Relaxed structures: Fm-3m AgCl(100) on Fm-3m NaCl(100)

1 cell of AgCl(100) on 1 of NaCl(100), with [01-1] along [011]; the film is strained by +0.9% and +0.9% in the plane and −0.7% along its normal. The learned potential PET-MAD placed the film on the substrate, for up to three pairs of terminations. DFT then relaxed up to 6 Å on each side of the interface, with the rest of the substrate held and the rest of the film rigid, and the same atoms of each slab alone.

The interface (8 Ag, 15 Cl and 7 Na atoms), relaxed in r2SCAN+rVV10:
30
Lattice="3.9255 0 0 0 3.9255 0 0 0 51.84" pbc="T T F"
Cl 1.966 1.96 6.546
Na 0.003 3.925 6.652
Na 1.974 1.968 9.36
Cl 0.003 3.925 9.391
Na 0 0 12.158
Cl 1.963 1.963 12.158
Cl 0 0 14.934
Na 1.963 1.963 14.934
Na 0 0 17.71
Cl 1.963 1.963 17.71
Cl 0.003 0.021 20.487
Na 1.967 1.985 20.491
Na 0 0.036 23.292
Cl 1.963 1.999 23.269
Cl 3.921 0.048 26.042
Ag 1.958 2.008 26.04
Ag 3.918 0.079 28.783
Cl 1.954 2.043 28.765
Cl 3.913 0.122 31.498
Ag 1.95 2.085 31.498
Ag 3.913 0.122 34.23
Cl 1.95 2.085 34.23
Cl 3.913 0.122 36.963
Ag 1.95 2.085 36.963
Ag 3.913 0.122 39.695
Cl 1.95 2.085 39.695
Cl 0.013 0.138 42.393
Ag 1.978 2.097 42.515
Ag 0 0.134 45.077
Cl 1.962 2.102 45.276

The strained slab of Fm-3m AgCl(100) alone (8 Ag and 8 Cl atoms), relaxed in r2SCAN+rVV10:
16
Lattice="3.9255 0 0 0 3.9255 0 0 0 33.6" pbc="T T F"
Cl 3.755 0.249 7.155
Ag 1.762 2.229 7.328
Ag 3.922 0.148 9.921
Cl 1.954 2.114 10
Cl 3.912 0.144 12.702
Ag 1.949 2.107 12.702
Ag 3.912 0.144 15.434
Cl 1.949 2.107 15.434
Cl 3.912 0.144 18.167
Ag 1.949 2.107 18.167
Ag 3.912 0.144 20.899
Cl 1.949 2.107 20.899
Cl 0.012 0.16 23.597
Ag 1.977 2.119 23.719
Ag 3.925 0.156 26.28
Cl 1.961 2.124 26.48
